Relaxed crystal structures

Tm2CdS4 (Fd-3m), relaxed in r2SCAN:
{"group": "Fd-3m", "origin": 2, "cell": {"a": 11.11}, "sites": [["Tm", "16c", 0, 0, 0], ["Cd", "8b", 0.375, 0.375, 0.375], ["S", "32e", 0.2421, 0.2421, 0.2421]]}

Na4CdS3 (Imm2), relaxed in r2SCAN:
{"group": "Imm2", "cell": {"a": 13.545, "b": 4.386, "c": 6.582}, "sites": [["Cd", "2a", 0, 0, 0], ["Na", "4c", 0.3184, 0, 0.4605], ["Na", "4c", 0.3661, 0, -0.0402], ["S", "2b", 0, 0.5, 0.7787], ["S", "4c", 0.164, 0, 0.2]]}

Na4CdS3 (Imm2), relaxed in HSE06:
{"group": "Imm2", "cell": {"a": 13.577, "b": 4.395, "c": 6.58}, "sites": [["Cd", "2a", 0, 0, 0], ["Na", "4c", 0.3179, 0, 0.4606], ["Na", "4c", 0.3664, 0, -0.0401], ["S", "2b", 0, 0.5, 0.7804], ["S", "4c", 0.1635, 0, 0.1996]]}

Na2CdS2 (P-4m2), relaxed in r2SCAN:
{"group": "P-4m2", "cell": {"a": 4.43, "c": 6.497}, "sites": [["Cd", "1a", 0, 0, 0], ["Na", "1b", 0.5, 0.5, 0], ["Na", "1c", 0.5, 0.5, 0.5], ["S", "2g", 0, 0.5, 0.2214]]}

Na6Cd2S5 (Imm2), relaxed in r2SCAN:
{"group": "Imm2", "cell": {"a": 22.463, "b": 4.382, "c": 6.586}, "sites": [["Cd", "4c", 0.0996, 0, 0], ["Na", "2b", 0, 0.5, -0.0033], ["Na", "2b", 0, 0.5, 0.5018], ["Na", "4c", 0.2898, 0, 0.4572], ["Na", "4c", 0.3277, 0, 0.9472], ["S", "2a", 0, 0, 0.2204], ["S", "4c", 0.401, 0, 0.2796], ["S", "4c", 0.1971, 0, 0.1987]]}

Cs2Cd3S4 (Ibam), relaxed in r2SCAN:
{"group": "Ibam", "cell": {"a": 6.292, "b": 11.864, "c": 14.411}, "sites": [["Cs", "8j", 0.2367, 0.1193, 0], ["Cd", "4b", 0.5, 0, 0.25], ["Cd", "8g", 0, 0.2158, 0.25], ["S", "16k", 0.2157, 0.365, 0.1474]]}

Na8Cd3S7 (Imm2), relaxed in r2SCAN:
{"group": "Imm2", "cell": {"a": 31.333, "b": 4.393, "c": 6.567}, "sites": [["Cd", "2a", 0, 0, 0], ["Cd", "4c", 0.1423, 0, -0.0135], ["Na", "4c", 0.4287, 0, 0.4908], ["Na", "4c", 0.4312, 0, -0.0065], ["Na", "4c", 0.2785, 0, 0.4444], ["Na", "4c", 0.3064, 0, 0.9336], ["S", "2b", 0, 0.5, 0.7767], ["S", "4c", 0.0714, 0, 0.2136], ["S", "4c", 0.3586, 0, 0.2676], ["S", "4c", 0.2121, 0, 0.186]]}

Na8Cd3S7 (R3), relaxed in r2SCAN:
{"group": "R3", "cell": {"a": 11.889, "c": 10.722}, "sites": [["Cd", "9b", 0.4374, 0.1553, 0.75], ["Na", "9b", 0.5893, 0.8793, 0.7382], ["Na", "9b", 0.4299, 0.1492, 0.2412], ["Na", "3a", 0, 0, 0.2195], ["Na", "3a", 0, 0, 0.6977], ["S", "3a", 0, 0, -0.0257], ["S", "9b", 0.4212, 0.1186, -0.0105], ["S", "9b", 0.5554, 0.8397, -0.0003]]}

Na8Cd3S7 (Cm), relaxed in r2SCAN:
{"group": "Cm", "cell": {"a": 19.611, "b": 4.354, "c": 11.05, "beta": 112.29}, "sites": [["Cd", "2a", 0.5714, 0, 0.2143], ["Cd", "2a", 0.4519, 0, 0.8208], ["Cd", "2a", 0.1578, 0, 0.9671], ["Na", "2a", 0.1324, 0, 0.4734], ["Na", "2a", 0.7159, 0, 0.6815], ["Na", "2a", 0.3029, 0, 0.8843], ["Na", "2a", 0.8661, 0, 0.0904], ["Na", "2a", 0.4333, 0, 0.3309], ["Na", "2a", 0.0152, 0, 0.6312], ["Na", "2a", 0.2481, 0, 0.3187], ["Na", "2a", 0.8431, 0, 0.5693], ["S", "2a", 0.0076, 0, 0.262], ["S", "2a", 0.1588, 0, 0.7371], ["S", "2a", 0.2932, 0, 0.1213], ["S", "2a", 0.4259, 0, 0.5733], ["S", "2a", 0.5842, 0, 0.9916], ["S", "2a", 0.6971, 0, 0.4129], ["S", "2a", 0.8769, 0, 0.8384]]}
